Relaxed crystal structures

Ag2ZnSiTe4 (I-42m), relaxed in HSE06:
{"group": "I-42m", "cell": {"a": 6.099, "c": 12.978}, "sites": [["Zn", "2a", 0, 0, 0], ["Si", "2b", 0, 0, 0.5], ["Ag", "4d", 0, 0.5, 0.25], ["Te", "8i", 0.2624, 0.2624, 0.1152]]}

ZnSiSb2 (I-42d), relaxed in HSE06:
{"group": "I-42d", "cell": {"a": 6.08, "c": 11.933}, "sites": [["Zn", "4a", 0, 0, 0], ["Si", "4b", 0, 0, 0.5], ["Sb", "8d", 0.2579, 0.25, 0.125]]}

CdSiSb2 (I-42d), relaxed in HSE06:
{"group": "I-42d", "cell": {"a": 6.342, "c": 12.031}, "sites": [["Cd", "4a", 0, 0, 0], ["Si", "4b", 0, 0, 0.5], ["Sb", "8d", 0.2807, 0.25, 0.125]]}

Ag2BeSiTe4 (I-42m), relaxed in HSE06:
{"group": "I-42m", "cell": {"a": 5.856, "c": 13.164}, "sites": [["Be", "2a", 0, 0, 0], ["Si", "2b", 0, 0, 0.5], ["Ag", "4d", 0, 0.5, 0.25], ["Te", "8i", 0.2464, 0.2464, 0.1095]]}

BeAu2SiTe4 (I-4), relaxed in r2SCAN:
{"group": "I-4", "cell": {"a": 6.135, "c": 11.671}, "sites": [["Au", "2a", 0, 0, 0], ["Au", "2c", 0, 0.5, 0.25], ["Be", "2b", 0, 0, 0.5], ["Si", "2d", 0, 0.5, 0.75], ["Te", "8g", 0.2195, 0.2441, 0.6208]]}

AgAlSi2As4 (I-4), relaxed in HSE06:
{"group": "I-4", "cell": {"a": 5.697, "c": 10.986}, "sites": [["Ag", "2a", 0, 0, 0], ["Si", "2b", 0, 0, 0.5], ["Al", "2c", 0, 0.5, 0.25], ["Si", "2d", 0, 0.5, 0.75], ["As", "8g", 0.2716, 0.2551, 0.1261]]}

AgAlSi2As4 (I-4), relaxed in r2SCAN:
{"group": "I-4", "cell": {"a": 5.693, "c": 10.997}, "sites": [["Ag", "2a", 0, 0, 0], ["Si", "2b", 0, 0, 0.5], ["Al", "2c", 0, 0.5, 0.25], ["Si", "2d", 0, 0.5, 0.75], ["As", "8g", 0.271, 0.255, 0.1259]]}

AgBeAuSiTe4 (I-4), relaxed in HSE06:
{"group": "I-4", "cell": {"a": 6.181, "c": 11.581}, "sites": [["Ag", "2a", 0, 0, 0], ["Au", "2c", 0, 0.5, 0.25], ["Be", "2b", 0, 0, 0.5], ["Si", "2d", 0, 0.5, 0.75], ["Te", "8g", 0.2134, 0.2431, 0.6219]]}
